Relaxed point defects in GdRh3 (R-3m)

Each is one defect in a periodic cell, named by the atoms that it adds and removes. Nearby atoms may have rearranged, and its site needn't be the most stable one. Unless it was free, the lattice is the bulk crystal's, which may come from another functional.

One Rh vacancy (Gd12Rh35, net moment 82 μB), relaxed in r2SCAN:
47
Lattice="10.4793 0 0 5.2396 -3.0251 8.7157 26.1982 -15.1255 17.4315" pbc="T T T"
Gd 10.479 -3.047 5.041
Gd 5.24 -3.025 5.078
Rh 9.178 -5.299 6.539
Rh 11.781 -5.299 6.539
Rh 14.405 -5.293 6.553
Rh 17.033 -5.293 6.553
Rh 7.861 -3.029 6.553
Rh 13.098 -3.029 6.553
Rh 10.479 -6.05 8.729
Rh 15.719 -6.028 8.703
Rh 7.919 -4.572 8.677
Rh 13.04 -4.572 8.677
Gd 5.24 -3.025 8.674
Rh 15.719 -7.586 10.798
Rh 14.402 -5.295 10.82
Rh 17.036 -5.295 10.82
Rh 20.959 -7.563 10.882
Rh 9.169 -5.294 10.882
Rh 11.79 -5.294 10.882
Gd 13.093 -7.559 12.311
Gd 18.344 -7.559 12.311
Rh 15.719 -9.075 13.014
Rh 20.959 -9.127 13.08
Gd 18.32 -10.577 13.756
Gd 23.598 -10.577 13.756
Rh 24.891 -12.853 15.269
Rh 27.506 -12.853 15.269
Rh 22.242 -12.841 15.28
Rh 30.154 -12.841 15.28
Rh 20.959 -10.619 15.28
Rh 26.198 -10.578 15.255
Gd 31.438 -15.002 17.403
Rh 23.597 -13.624 17.419
Rh 28.799 -13.624 17.419
Rh 26.198 -12.032 17.393
Gd 18.446 -10.65 17.403
Gd 23.472 -10.65 17.403
Rh 28.822 -15.131 19.535
Rh 34.053 -15.131 19.535
Rh 24.891 -12.85 19.535
Rh 27.506 -12.85 19.535
Rh 22.249 -12.845 19.514
Rh 30.148 -12.845 19.514
Gd 26.198 -15.126 20.998
Gd 31.438 -15.132 21.027
Rh 28.773 -16.612 21.796
Rh 34.103 -16.612 21.796
